Relaxed point defects in AsS2 (P21)

Each is one defect in a periodic cell, named by the atoms that it adds and removes. Nearby atoms may have rearranged, and its site needn't be the most stable one. Unless it was free, the lattice is the bulk crystal's, which may come from another functional.

In in place of one As atom (As23InS48), loosely relaxed in r2SCAN+rVV10:
72
Lattice="0 -10.0069 0 -9.3776 0 7.586 -12.0844 0 -7.638" pbc="T T T"
S -11.839 -7.007 -6.577
As -11.63 -4.714 -6.441
S -10.729 -9.755 -5.842
S -9.86 -1.593 -5.745
S -14.521 -5.203 -5.076
S -13.233 -2.067 -5.055
As -12.833 -9.91 -4.743
S -10.815 -4.632 -4.379
In -10.196 -7.046 -4.184
As -16.198 -2.069 -3.599
As -9.111 -2.014 -3.582
S -15.67 -9.903 -3.359
S -8.491 -9.885 -3.293
As -13.61 -4.954 -2.956
As -6.629 -5.033 -2.898
S -12.966 -7.11 -2.732
S -6.017 -7.158 -2.602
S -4.737 -0.251 -2.603
S -11.947 -0.143 -2.599
S -18.209 -2.083 -2.441
S -3.897 -2.101 -2.397
S -11.122 -1.993 -2.411
S -16.493 -6.849 -1.908
S -9.39 -7.032 -1.777
S -8.684 -5.111 -1.743
S -15.614 -5.016 -1.716
As -14.79 -9.855 -1.227
As -7.631 -9.884 -1.161
S -14.471 -2.071 -0.891
S -7.362 -2.122 -0.882
As -12.089 -7.137 -0.522
As -5.095 -7.133 -0.476
As -19.324 -7.041 -0.43
S -11.884 -4.921 -0.211
S -4.814 -4.918 -0.16
S -19.093 -4.821 -0.204
S -16.664 -9.917 0.121
S -2.373 -9.875 0.138
S -9.518 -9.936 0.172
As -16.386 -2.13 0.421
As -9.25 -2.156 0.469
As -2.079 -2.082 0.456
S -14.075 -7.124 0.73
S -7.002 -7.091 0.857
As -13.817 -4.911 1.102
As -6.686 -4.878 1.201
S -12.894 -9.992 1.637
S -5.741 -9.984 1.651
S -12.064 -1.838 1.85
S -4.896 -1.825 1.856
S -17.397 -7.187 2.153
S -10.396 -7.113 2.383
S -3.249 -7.063 2.383
S -16.712 -5.286 2.5
S -15.482 -2.133 2.546
S -9.563 -5.263 2.598
S -8.302 -2.127 2.58
As -14.915 -9.993 2.823
As -7.761 -9.978 2.84
S -12.967 -4.928 3.244
S -5.817 -4.914 3.343
As -12.437 -7.085 3.51
As -5.251 -7.072 3.572
As -11.264 -2.08 4.022
S -10.731 -9.915 4.25
As -8.793 -4.978 4.768
S -6.947 -0.226 4.999
S -8.229 -7.116 5.104
S -11.664 -6.831 5.697
S -10.83 -4.982 5.92
As -9.865 -9.828 6.371
S -9.524 -2.031 6.753

In in place of one As atom (As23InS48, charge +2), loosely relaxed in r2SCAN+rVV10:
72
Lattice="0 -10.0069 0 -9.3776 0 7.586 -12.0844 0 -7.638" pbc="T T T"
S -12.005 -6.98 -6.926
As -11.697 -4.754 -6.765
S -10.769 -9.568 -5.762
S -9.825 -1.382 -5.771
S -14.401 -5.272 -5.141
S -13.149 -2.112 -5.109
S -9.283 -6.28 -4.992
As -12.997 -9.935 -4.808
S -10.622 -4.746 -4.673
As -9.026 -1.913 -3.676
As -16.162 -2.095 -3.617
S -15.639 -9.918 -3.389
S -8.303 -9.824 -3.266
In -10.327 -8.145 -3.263
As -13.421 -5.056 -3.049
As -6.693 -5.084 -2.761
S -12.821 -7.215 -2.722
S -11.974 -0.223 -2.606
S -4.68 -0.201 -2.612
S -6.071 -7.193 -2.451
S -18.168 -2.087 -2.461
S -3.857 -2.058 -2.401
S -10.975 -1.987 -2.422
S -16.365 -6.86 -1.925
S -15.387 -5.071 -1.802
S -8.795 -5.107 -1.726
As -14.802 -9.809 -1.233
S -9.313 -7.01 -1.233
As -7.455 -9.932 -0.977
S -7.328 -2.169 -0.885
S -14.494 -2.035 -0.891
As -19.491 -7.1 -0.676
S -19.195 -4.862 -0.473
As -5.005 -7.132 -0.367
As -12.033 -7.125 -0.227
S -11.926 -4.885 -0.165
S -4.788 -4.892 -0.167
S -16.676 -9.837 0.089
S -9.419 -9.937 0.196
S -2.273 -9.89 0.18
As -16.391 -2.052 0.421
As -2.025 -2.129 0.393
As -9.229 -2.182 0.489
S -14.108 -7.094 0.775
S -6.874 -7.078 0.999
As -13.874 -4.854 1.064
As -6.601 -4.845 1.272
S -12.84 -9.96 1.616
S -5.717 -0.003 1.628
S -12.013 -1.806 1.833
S -4.851 -1.846 1.823
S -10.613 -7.114 2.293
S -3.188 -7.105 2.325
S -9.722 -5.275 2.423
S -15.459 -2.06 2.544
S -16.771 -5.531 2.613
S -8.271 -2.15 2.578
As -7.739 -9.994 2.84
As -14.839 -9.931 2.806
S -13.141 -4.886 3.25
S -5.702 -4.901 3.386
As -12.623 -7.051 3.527
As -5.159 -7.072 3.567
As -11.225 -2.049 4.013
S -10.692 -9.882 4.246
As -8.872 -4.98 4.561
S -8.309 -7.134 4.85
S -6.896 -0.227 4.979
S -11.705 -6.788 5.651
S -10.865 -4.937 5.775
As -9.793 -9.83 6.346
S -9.457 -2.03 6.711

In in place of one As atom (As23InS48, charge -1, atomic moments summing to 0.6 μB), loosely relaxed in r2SCAN+rVV10:
72
Lattice="0 -10.0069 0 -9.3776 0 7.586 -12.0844 0 -7.638" pbc="T T T"
S -11.997 -7.236 -6.804
In -11.907 -4.705 -6.445
S -10.604 -9.925 -5.998
S -9.796 -1.792 -5.77
S -8.291 -7.024 -5.217
S -13.14 -2.108 -5.081
S -14.564 -5.178 -5.037
As -12.629 -9.915 -4.844
S -10.807 -4.8 -4.14
As -10.32 -6.944 -4.048
As -16.155 -2.067 -3.619
As -9.04 -2.07 -3.591
S -15.602 -9.911 -3.383
S -8.471 -9.907 -3.353
As -13.692 -4.946 -2.876
As -6.606 -4.96 -2.85
S -11.845 -0.155 -2.659
S -13.179 -7.108 -2.626
S -6.018 -7.107 -2.601
S -4.699 -0.222 -2.617
S -18.165 -2.078 -2.451
S -3.864 -2.073 -2.42
S -11.061 -2.029 -2.444
S -16.536 -6.821 -1.902
S -9.422 -6.857 -1.845
S -15.736 -4.96 -1.699
S -8.589 -5.012 -1.612
As -14.746 -9.866 -1.249
As -7.607 -9.871 -1.233
S -14.434 -2.075 -0.902
S -7.287 -2.083 -0.871
As -12.237 -7.111 -0.512
As -5.081 -7.122 -0.482
As -19.481 -7.056 -0.442
S -19.21 -4.842 -0.355
S -11.997 -4.888 -0.21
S -4.832 -4.906 -0.152
S -16.63 -9.896 0.103
S -9.484 -9.909 0.127
S -2.294 -9.924 0.145
As -1.961 -2.187 0.45
As -16.363 -2.111 0.415
As -9.205 -2.12 0.441
S -14.177 -7.088 0.808
S -6.994 -7.12 0.854
As -13.88 -4.873 1.147
As -6.721 -4.902 1.204
S -12.861 -9.958 1.627
S -5.689 -9.982 1.641
S -12.018 -1.799 1.83
S -4.854 -1.828 1.845
S -10.444 -7.053 2.333
S -3.256 -7.054 2.383
S -15.427 -2.109 2.534
S -16.798 -5.194 2.582
S -9.585 -5.215 2.568
S -8.274 -2.11 2.561
As -14.886 -9.965 2.811
As -7.71 -9.968 2.828
S -13 -4.892 3.271
S -5.845 -4.918 3.332
As -12.439 -7.051 3.513
As -5.263 -7.071 3.588
As -11.223 -2.041 4.01
S -10.686 -9.891 4.254
As -8.736 -5.001 4.766
S -8.268 -7.154 5
S -6.893 -0.219 4.981
S -11.646 -6.808 5.688
S -10.814 -4.958 5.909
As -9.817 -9.848 6.402
S -9.457 -2.099 6.729

In in place of one As atom (As23InS48, charge +1, atomic moments summing to 0.7 μB), loosely relaxed in r2SCAN+rVV10:
72
Lattice="0 -10.0069 0 -9.3776 0 7.586 -12.0844 0 -7.638" pbc="T T T"
S -11.899 -6.986 -6.627
As -11.672 -4.687 -6.493
S -10.776 -9.705 -5.808
S -9.867 -1.525 -5.724
S -14.542 -5.208 -5.098
S -13.245 -2.075 -5.058
As -12.894 -9.922 -4.718
S -10.875 -4.605 -4.424
In -10.484 -7.066 -4.223
As -16.195 -2.075 -3.587
As -9.133 -1.991 -3.571
S -15.674 -9.906 -3.348
S -8.487 -9.881 -3.26
As -13.612 -4.943 -2.995
S -12.919 -7.111 -2.768
As -6.459 -5.048 -2.83
S -5.957 -7.18 -2.55
S -4.718 -0.283 -2.587
S -11.984 -0.141 -2.578
S -18.204 -2.086 -2.429
S -3.873 -2.13 -2.391
S -11.138 -1.979 -2.397
S -9.284 -7.003 -1.883
S -16.48 -6.867 -1.906
S -8.669 -5.105 -1.87
S -15.584 -5.039 -1.72
As -14.797 -9.85 -1.213
As -7.58 -9.927 -1.145
S -7.346 -2.158 -0.874
S -14.497 -2.068 -0.874
As -12.038 -7.116 -0.512
As -19.363 -7.035 -0.465
As -5.026 -7.149 -0.406
S -11.84 -4.891 -0.221
S -19.103 -4.82 -0.206
S -4.764 -4.921 -0.131
S -16.676 -9.897 0.133
S -2.375 -9.877 0.138
S -9.476 -9.935 0.189
As -16.414 -2.113 0.431
As -9.243 -2.157 0.483
As -2.097 -2.087 0.45
S -13.998 -7.123 0.703
S -6.971 -7.086 0.864
As -13.752 -4.888 1.082
As -6.646 -4.87 1.223
S -12.89 -0.012 1.642
S -5.737 -9.999 1.656
S -12.05 -1.859 1.85
S -4.888 -1.837 1.864
S -17.432 -7.183 2.386
S -10.383 -7.118 2.363
S -3.252 -7.079 2.389
S -16.846 -5.295 2.645
S -9.564 -5.26 2.583
S -15.491 -2.147 2.556
S -8.292 -2.137 2.588
As -7.754 -9.985 2.849
As -14.898 -0.01 2.847
S -12.964 -4.952 3.237
S -5.808 -4.923 3.362
As -12.417 -7.118 3.5
As -5.256 -7.09 3.583
As -11.242 -2.091 4.023
S -10.725 -9.924 4.249
As -8.802 -4.961 4.753
S -6.945 -0.231 5.007
S -8.227 -7.108 5.083
S -11.645 -6.848 5.683
S -10.834 -4.987 5.902
As -9.865 -9.832 6.373
S -9.529 -2.033 6.76

Ru in place of one As atom (As23RuS48, charge -3), loosely relaxed in r2SCAN+rVV10:
72
Lattice="0 -10.0069 0 -9.3776 0 7.586 -12.0844 0 -7.638" pbc="T T T"
S -11.889 -6.739 -6.549
As -11.548 -4.446 -6.465
S -9.41 -2.006 -5.83
S -10.704 -9.254 -5.384
S -8.693 -7.086 -5.344
S -14.603 -5.056 -5.171
S -13.066 -1.978 -4.97
As -12.625 -9.703 -4.501
Ru -10.834 -7.004 -4.342
S -10.977 -4.689 -4.296
As -8.903 -2.179 -3.649
As -16.011 -2.028 -3.447
S -8.346 -9.993 -3.306
S -15.628 -9.861 -3.209
As -13.578 -4.748 -3.096
S -12.917 -6.983 -2.994
As -6.948 -5.081 -2.974
S -6.178 -7.213 -2.676
S -4.642 -0.294 -2.597
S -10.963 -2.071 -2.48
S -18.105 -2.094 -2.365
S -11.73 -0.203 -2.373
S -9.802 -7.082 -2.259
S -3.772 -2.126 -2.35
S -16.511 -6.787 -1.965
S -8.88 -5.219 -1.779
S -15.597 -4.956 -1.803
As -7.475 -9.978 -1.222
As -14.676 -0.013 -1.084
S -14.406 -2.18 -0.976
As -11.969 -7.13 -0.822
S -7.194 -2.191 -0.822
As -5.23 -7.193 -0.596
As -19.335 -6.993 -0.264
S -4.962 -4.97 -0.255
S -11.904 -4.928 -0.328
S -19.05 -4.762 -0.207
S -9.367 -9.986 0.16
S -2.302 -9.806 0.209
S -16.586 -9.964 0.271
As -9.105 -2.187 0.475
S -14.104 -7.205 0.592
As -1.945 -2.011 0.636
As -16.652 -2.192 0.674
S -7.111 -7.167 0.796
As -13.867 -5.033 0.933
As -6.809 -4.953 1.128
S -5.636 -9.99 1.693
S -12.825 -0.031 1.654
S -11.949 -1.858 1.9
S -4.739 -1.8 1.958
S -3.263 -6.951 2.325
S -10.461 -7.113 2.356
S -17.008 -5.321 2.456
S -9.674 -5.251 2.595
S -15.334 -2.244 2.595
S -8.185 -2.154 2.619
As -14.886 -0.066 2.827
As -7.637 -10.004 2.879
S -13.102 -4.975 3.145
S -5.924 -4.913 3.252
As -12.538 -7.097 3.43
As -5.247 -7.033 3.543
As -11.145 -2.057 4.075
S -10.643 -9.893 4.296
As -8.897 -4.991 4.786
S -6.858 -0.251 5.046
S -8.323 -7.079 5.168
S -11.801 -6.815 5.643
S -10.977 -4.965 5.891
As -9.811 -9.768 6.46
S -9.415 -1.941 6.853

Ru in place of one As atom (As23RuS48, charge -1), loosely relaxed in r2SCAN+rVV10:
72
Lattice="0 -10.0069 0 -9.3776 0 7.586 -12.0844 0 -7.638" pbc="T T T"
S -11.776 -6.982 -6.467
As -11.684 -4.658 -6.479
S -10.662 -9.687 -5.692
S -9.765 -1.552 -5.676
S -8.616 -7.087 -5.319
S -14.569 -5.168 -5.156
S -13.151 -2.063 -5.017
As -12.736 -9.895 -4.633
S -10.968 -4.78 -4.36
Ru -10.699 -7.049 -4.249
As -16.134 -2.072 -3.573
As -8.998 -2.016 -3.545
S -15.625 -9.904 -3.343
S -8.409 -9.885 -3.218
As -13.547 -4.86 -3.089
As -6.818 -5.049 -2.975
S -12.795 -7.063 -2.936
S -6.131 -7.175 -2.636
S -4.665 -0.243 -2.6
S -11.875 -0.23 -2.496
S -18.142 -2.077 -2.403
S -11.018 -2.076 -2.375
S -3.844 -2.101 -2.386
S -9.681 -6.941 -2.142
S -16.481 -6.847 -1.927
S -8.788 -5.099 -1.779
S -15.523 -5.041 -1.796
As -14.728 -9.842 -1.218
As -7.546 -9.918 -1.116
S -14.444 -2.061 -0.876
S -7.284 -2.15 -0.831
As -11.911 -7.109 -0.704
As -5.184 -7.153 -0.541
As -19.229 -7.011 -0.302
S -11.851 -4.901 -0.284
S -4.912 -4.938 -0.199
S -19.138 -4.766 -0.204
S -16.597 -9.865 0.143
S -9.447 -9.96 0.215
S -2.316 -9.871 0.183
As -16.352 -2.085 0.447
As -9.178 -2.174 0.519
As -1.999 -2.08 0.51
S -14.021 -7.172 0.616
S -7.08 -7.13 0.828
As -13.805 -4.989 0.981
As -6.763 -4.924 1.187
S -12.811 -9.988 1.642
S -5.694 -9.989 1.683
S -11.997 -1.841 1.875
S -4.842 -1.828 1.888
S -10.434 -7.128 2.376
S -3.26 -7.044 2.357
S -16.927 -5.321 2.468
S -9.618 -5.278 2.622
S -15.406 -2.112 2.555
S -8.234 -2.142 2.634
As -14.842 -9.97 2.825
As -7.709 -9.985 2.881
S -13.049 -4.951 3.177
S -5.869 -4.933 3.318
As -12.498 -7.089 3.46
As -5.255 -7.071 3.577
As -11.207 -2.084 4.051
S -10.669 -9.92 4.281
As -8.846 -5.017 4.804
S -6.884 -0.221 5.038
S -8.281 -7.12 5.196
S -11.763 -6.837 5.67
S -10.913 -5 5.927
As -9.816 -9.818 6.412
S -9.449 -2.017 6.808

Ru in place of one As atom (As23RuS48, charge +1), loosely relaxed in r2SCAN+rVV10:
72
Lattice="0 -10.0069 0 -9.3776 0 7.586 -12.0844 0 -7.638" pbc="T T T"
As -11.62 -4.623 -6.455
S -11.745 -6.938 -6.423
S -10.682 -9.691 -5.7
S -9.766 -1.519 -5.675
S -8.539 -7.043 -5.326
S -14.55 -5.194 -5.175
S -13.175 -2.077 -5.022
As -12.795 -9.927 -4.645
S -10.761 -4.751 -4.394
Ru -10.462 -7.003 -4.274
As -16.146 -2.076 -3.579
As -9.006 -1.968 -3.532
S -15.623 -9.913 -3.331
S -8.38 -9.865 -3.193
As -13.603 -4.923 -3.08
S -12.821 -7.063 -2.915
As -6.803 -5.057 -2.911
S -6.204 -7.199 -2.648
S -4.664 -0.263 -2.582
S -11.913 -0.216 -2.509
S -18.144 -2.087 -2.4
S -3.84 -2.116 -2.369
S -11.026 -2.041 -2.371
S -9.6 -6.921 -2.17
S -16.467 -6.865 -1.977
S -8.82 -5.077 -1.76
S -15.555 -5.045 -1.798
As -14.725 -9.865 -1.205
As -7.509 -9.947 -1.077
S -14.45 -2.08 -0.864
S -7.282 -2.173 -0.82
As -12.052 -7.088 -0.613
As -5.222 -7.182 -0.539
As -19.303 -6.958 -0.457
S -4.952 -4.953 -0.27
S -19.132 -4.739 -0.27
S -11.892 -4.877 -0.243
S -16.604 -9.877 0.142
S -9.423 -9.957 0.227
S -2.333 -9.873 0.181
As -16.366 -2.091 0.447
As -9.188 -2.173 0.537
As -2.052 -2.081 0.492
S -14.023 -7.147 0.627
S -7.099 -7.124 0.826
As -13.807 -4.926 1.06
As -6.768 -4.911 1.174
S -5.702 -9.991 1.69
S -12.816 -0.014 1.654
S -11.988 -1.865 1.881
S -4.85 -1.828 1.883
S -3.265 -7.062 2.303
S -10.446 -7.137 2.377
S -16.86 -5.314 2.447
S -9.64 -5.278 2.602
S -8.234 -2.155 2.639
S -15.423 -2.138 2.561
As -14.837 0 2.845
As -7.717 -9.996 2.893
S -13.049 -4.967 3.23
S -5.842 -4.929 3.284
As -12.483 -7.12 3.499
As -5.255 -7.082 3.514
As -11.203 -2.09 4.061
S -10.682 -9.925 4.281
As -8.878 -4.961 4.77
S -6.895 -0.235 5.049
S -8.274 -7.096 5.153
S -11.731 -6.859 5.693
S -10.896 -5.01 5.944
As -9.828 -9.832 6.411
S -9.476 -2.026 6.808

Ru in place of one As atom (As23RuS48, charge +3), loosely relaxed in r2SCAN+rVV10:
72
Lattice="0 -10.0069 0 -9.3776 0 7.586 -12.0844 0 -7.638" pbc="T T T"
S -11.744 -6.929 -6.509
As -11.605 -4.632 -6.525
S -9.88 -0.974 -5.387
S -14.567 -5.266 -5.244
S -13.373 -2.088 -5.069
S -10.846 -9.297 -4.839
As -13.652 -9.942 -4.717
S -10.694 -4.7 -4.493
Ru -10.429 -7.016 -4.381
As -16.218 -2.247 -3.584
As -8.833 -1.819 -3.448
S -15.616 -0.03 -3.283
As -13.621 -4.993 -3.157
S -8.218 -9.766 -3.019
S -12.803 -7.104 -2.975
As -6.749 -5.089 -2.936
S -11.823 -0.116 -2.766
S -6.172 -7.227 -2.655
S -11.137 -1.955 -2.615
S -4.623 -0.267 -2.548
S -9.58 -6.936 -2.264
S -18.137 -2.091 -2.34
S -3.811 -2.131 -2.347
S -16.48 -6.914 -2.021
S -8.809 -5.099 -1.858
S -15.539 -5.113 -1.84
As -14.585 -9.991 -1.063
As -7.392 -9.94 -0.892
S -14.425 -2.211 -0.794
S -7.265 -2.189 -0.8
As -12.016 -7.094 -0.642
As -5.199 -7.182 -0.542
As -19.293 -6.964 -0.537
S -19.127 -4.747 -0.357
S -11.886 -4.884 -0.3
S -4.964 -4.946 -0.3
S -16.469 -9.882 0.16
S -2.455 -9.917 0.184
S -9.391 -9.971 0.264
As -2.169 -2.168 0.377
As -16.333 -2.135 0.506
S -13.984 -7.182 0.585
As -9.173 -2.191 0.572
S -7.093 -7.137 0.806
As -13.797 -4.958 1.018
As -6.785 -4.922 1.139
S -12.814 -0.038 1.658
S -5.697 -0.021 1.752
S -11.984 -1.891 1.894
S -4.904 -1.892 1.893
S -17.84 -7.077 2.188
S -3.345 -7.107 2.238
S -10.453 -7.158 2.321
S -16.808 -5.358 2.404
S -9.646 -5.3 2.547
S -15.441 -2.128 2.62
S -8.235 -2.175 2.672
As -14.802 -9.989 2.893
As -7.738 -0.002 2.93
S -13.038 -4.983 3.181
S -5.87 -4.934 3.266
As -12.482 -7.136 3.459
As -5.318 -7.089 3.485
As -11.175 -2.108 4.068
S -10.677 -9.926 4.308
As -8.89 -4.989 4.714
S -8.28 -7.127 5.093
S -6.887 -0.233 5.077
S -11.739 -6.881 5.654
S -10.895 -5.039 5.904
As -9.881 -9.835 6.44
S -9.541 -2.039 6.819

Ru in place of one As atom (As23RuS48, charge -2, atomic moments summing to 0.8 μB), loosely relaxed in r2SCAN+rVV10:
72
Lattice="0 -10.0069 0 -9.3776 0 7.586 -12.0844 0 -7.638" pbc="T T T"
S -11.88 -6.726 -6.551
As -11.527 -4.425 -6.477
S -9.454 -1.91 -5.807
S -10.77 -9.199 -5.369
S -8.63 -7.075 -5.366
S -14.612 -5.102 -5.169
S -13.056 -1.981 -4.991
As -12.709 -9.766 -4.485
Ru -10.742 -7.009 -4.362
S -10.96 -4.693 -4.331
As -8.904 -2.157 -3.65
As -16.056 -2.044 -3.463
S -8.349 -9.98 -3.289
S -15.639 -9.885 -3.214
As -13.613 -4.814 -3.086
S -12.921 -7.023 -2.971
As -6.861 -5.08 -2.979
S -6.163 -7.212 -2.678
S -4.647 -0.297 -2.594
S -10.974 -2.09 -2.482
S -18.135 -2.093 -2.369
S -3.778 -2.128 -2.355
S -11.764 -0.233 -2.389
S -9.77 -7.01 -2.239
S -16.508 -6.822 -1.971
S -8.839 -5.2 -1.813
S -15.609 -4.988 -1.797
As -7.489 -9.979 -1.199
As -14.698 -0.019 -1.083
S -14.449 -2.192 -0.925
As -12.047 -7.132 -0.756
S -7.207 -2.193 -0.816
As -5.219 -7.191 -0.58
As -19.361 -6.983 -0.324
S -4.947 -4.97 -0.251
S -11.921 -4.926 -0.312
S -19.051 -4.754 -0.246
S -9.39 -9.988 0.163
S -2.315 -9.807 0.196
S -16.609 -9.953 0.258
As -9.117 -2.188 0.49
S -14.087 -7.192 0.579
As -1.961 -2.003 0.601
As -16.656 -2.173 0.665
S -7.107 -7.155 0.794
As -13.869 -4.996 0.957
As -6.795 -4.943 1.136
S -5.639 -9.991 1.694
S -12.834 -0.038 1.653
S -11.96 -1.866 1.893
S -4.756 -1.807 1.951
S -3.28 -6.99 2.316
S -10.454 -7.115 2.355
S -16.955 -5.319 2.45
S -9.668 -5.251 2.59
S -15.357 -2.239 2.597
S -8.193 -2.149 2.623
As -14.883 -0.068 2.835
As -7.647 -9.998 2.875
S -13.094 -4.977 3.152
S -5.917 -4.923 3.263
As -12.518 -7.102 3.444
As -5.263 -7.051 3.535
As -11.153 -2.063 4.065
S -10.655 -9.894 4.277
As -8.897 -4.968 4.772
S -6.871 -0.242 5.045
S -8.317 -7.068 5.157
S -11.784 -6.818 5.652
S -10.963 -4.965 5.895
As -9.826 -9.765 6.432
S -9.429 -1.936 6.831

Ru in place of one As atom (As23RuS48, atomic moments summing to 0.8 μB), loosely relaxed in r2SCAN+rVV10:
72
Lattice="0 -10.0069 0 -9.3776 0 7.586 -12.0844 0 -7.638" pbc="T T T"
S -11.814 -6.958 -6.493
As -11.681 -4.643 -6.481
S -10.703 -9.635 -5.653
S -9.768 -1.472 -5.654
S -8.576 -7.061 -5.319
S -14.57 -5.199 -5.158
S -13.157 -2.078 -5.016
As -12.8 -9.92 -4.616
S -10.887 -4.748 -4.397
Ru -10.584 -7.014 -4.295
As -16.144 -2.08 -3.565
As -9.005 -1.973 -3.529
S -15.633 -9.915 -3.326
S -8.39 -9.862 -3.186
As -13.576 -4.922 -3.076
S -12.835 -7.091 -2.924
As -6.791 -5.038 -2.943
S -6.148 -7.173 -2.64
S -4.658 -0.253 -2.588
S -11.913 -0.232 -2.484
S -18.147 -2.089 -2.394
S -11.023 -2.059 -2.36
S -3.838 -2.11 -2.379
S -9.629 -6.927 -2.169
S -16.482 -6.865 -1.95
S -15.548 -5.053 -1.791
S -8.798 -5.077 -1.801
As -14.733 -9.861 -1.2
As -7.517 -9.926 -1.084
S -14.462 -2.079 -0.856
S -7.278 -2.158 -0.825
As -11.978 -7.114 -0.666
As -5.195 -7.166 -0.539
As -19.333 -6.996 -0.429
S -11.858 -4.904 -0.281
S -19.161 -4.767 -0.258
S -4.913 -4.947 -0.214
S -9.428 -9.956 0.23
S -16.607 -9.868 0.152
S -2.328 -9.87 0.185
As -9.178 -2.174 0.526
As -16.372 -2.085 0.466
As -2.027 -2.076 0.504
S -14.006 -7.169 0.611
S -7.086 -7.126 0.823
As -13.8 -4.964 0.997
As -6.758 -4.917 1.178
S -12.817 -10.006 1.648
S -5.693 -9.997 1.692
S -11.994 -1.853 1.877
S -4.841 -1.835 1.894
S -3.273 -7.07 2.328
S -10.444 -7.142 2.359
S -16.889 -5.311 2.474
S -9.633 -5.287 2.594
S -8.232 -2.153 2.637
S -15.419 -2.122 2.572
As -14.841 -9.985 2.841
As -7.709 -9.997 2.888
S -13.046 -4.958 3.179
S -5.865 -4.936 3.307
As -12.497 -7.102 3.462
As -5.26 -7.079 3.547
As -11.202 -2.089 4.052
S -10.672 -9.924 4.279
As -8.873 -4.975 4.765
S -6.892 -0.235 5.047
S -8.295 -7.107 5.139
S -11.752 -6.85 5.663
S -10.913 -5.004 5.911
As -9.828 -9.828 6.411
S -9.464 -2.019 6.811

Ru in place of one As atom (As23RuS48, charge +2, atomic moments summing to 0.8 μB), loosely relaxed in r2SCAN+rVV10:
72
Lattice="0 -10.0069 0 -9.3776 0 7.586 -12.0844 0 -7.638" pbc="T T T"
S -11.792 -6.932 -6.559
As -11.642 -4.639 -6.563
S -9.902 -0.95 -5.387
S -14.565 -5.262 -5.22
S -13.355 -2.096 -5.066
S -10.868 -9.243 -4.853
As -13.605 -9.953 -4.673
S -10.763 -4.708 -4.524
Ru -10.505 -7.031 -4.387
As -16.216 -2.249 -3.577
As -8.87 -1.819 -3.469
S -15.622 -0.033 -3.275
As -13.603 -4.994 -3.136
S -8.258 -9.759 -3.028
S -12.799 -7.114 -2.97
As -6.714 -5.064 -2.979
S -6.117 -7.201 -2.65
S -11.877 -0.168 -2.717
S -11.141 -1.994 -2.581
S -4.635 -0.261 -2.561
S -3.823 -2.126 -2.362
S -18.142 -2.099 -2.34
S -9.592 -6.909 -2.243
S -16.485 -6.912 -1.994
S -8.767 -5.073 -1.905
S -15.533 -5.116 -1.822
As -14.606 -9.975 -1.064
As -7.413 -9.921 -0.919
S -14.436 -2.198 -0.795
S -7.26 -2.171 -0.805
As -11.958 -7.113 -0.655
As -5.176 -7.17 -0.541
As -19.309 -7.007 -0.506
S -11.863 -4.905 -0.309
S -19.122 -4.784 -0.342
S -4.914 -4.946 -0.243
S -16.494 -9.885 0.163
S -2.44 -9.918 0.174
S -9.4 -9.977 0.264
As -2.145 -2.162 0.383
As -16.345 -2.136 0.508
S -13.969 -7.193 0.589
As -9.157 -2.196 0.561
S -7.082 -7.129 0.802
As -13.792 -4.981 0.999
As -6.755 -4.922 1.144
S -12.82 -0.027 1.65
S -5.692 -0.02 1.751
S -11.995 -1.884 1.886
S -4.895 -1.89 1.898
S -17.838 -7.09 2.21
S -10.441 -7.157 2.326
S -3.337 -7.105 2.276
S -16.796 -5.355 2.415
S -9.632 -5.3 2.552
S -15.443 -2.116 2.615
S -8.232 -2.176 2.672
As -14.817 -9.974 2.879
As -7.734 -0.004 2.922
S -13.024 -4.978 3.165
S -5.873 -4.939 3.292
As -12.482 -7.128 3.448
As -5.316 -7.09 3.515
As -11.188 -2.109 4.057
S -10.681 -9.928 4.293
As -8.87 -5.003 4.719
S -8.28 -7.138 5.089
S -6.887 -0.239 5.072
S -11.738 -6.876 5.647
S -10.891 -5.037 5.891
As -9.883 -9.827 6.425
S -9.524 -2.027 6.817

Ru in place of one As atom (As23RuS48, charge -4, atomic moments summing to 0.8 μB), loosely relaxed in r2SCAN+rVV10:
72
Lattice="0 -10.0069 0 -9.3776 0 7.586 -12.0844 0 -7.638" pbc="T T T"
S -11.998 -7.112 -6.877
As -11.663 -4.926 -6.4
S -10.678 -0.034 -6.009
S -9.86 -1.891 -5.749
S -13.264 -2.121 -5.128
S -14.492 -5.252 -5
As -12.686 -9.981 -4.823
S -8.31 -7.049 -4.752
S -7.573 -5.169 -4.53
S -10.927 -4.967 -4.245
As -10.485 -7.187 -3.806
As -16.179 -2.099 -3.602
As -9.047 -2.076 -3.534
S -8.644 -9.881 -3.412
S -15.643 -9.931 -3.337
As -13.659 -5.022 -2.815
S -11.939 -0.257 -2.647
S -4.691 -0.196 -2.621
S -13.143 -7.144 -2.508
As -6.422 -4.806 -2.473
S -18.233 -2.08 -2.501
S -5.915 -7.009 -2.434
S -11.11 -2.108 -2.44
S -3.878 -2.065 -2.447
S -16.497 -6.901 -1.78
S -9.962 -7.098 -1.637
S -15.719 -5.034 -1.624
As -7.929 -9.504 -1.251
As -14.812 -9.842 -1.193
S -8.129 -4.662 -0.989
S -7.325 -1.74 -1.005
S -14.495 -2.08 -0.861
As -19.345 -7.136 -0.478
Ru -11.98 -6.994 -0.393
As -4.809 -6.986 -0.414
S -12.217 -4.765 -0.202
S -4.533 -4.824 -0.179
S -19.052 -4.949 -0.055
S -16.704 -9.944 0.143
S -9.691 -9.927 0.087
S -2.347 -9.91 0.072
As -9.123 -2.147 0.289
As -2.067 -2.133 0.369
As -16.377 -2.168 0.477
S -14.098 -7.047 0.785
S -6.718 -7.123 0.942
As -14.074 -4.821 1.122
As -6.841 -4.86 1.19
S -5.615 -9.949 1.648
S -10.975 -7.38 1.595
S -13.012 -0.012 1.598
S -12.157 -1.855 1.784
S -4.849 -1.829 1.845
S -9.008 -5.156 2.394
S -3.202 -7.11 2.461
S -8.248 -2.067 2.471
S -15.536 -2.101 2.62
As -7.69 -9.927 2.72
As -14.968 -9.945 2.848
As -12.61 -7.127 3.158
S -13.039 -4.9 3.166
S -5.645 -4.883 3.463
As -5.248 -7.018 3.622
As -11.273 -2.084 3.914
S -10.728 -9.913 4.142
As -8.443 -4.91 4.535
S -6.931 -0.206 4.918
S -8.013 -7.115 4.998
S -11.392 -6.904 5.213
S -10.618 -5.048 5.501
As -9.869 -9.838 6.266
S -9.542 -2.061 6.619
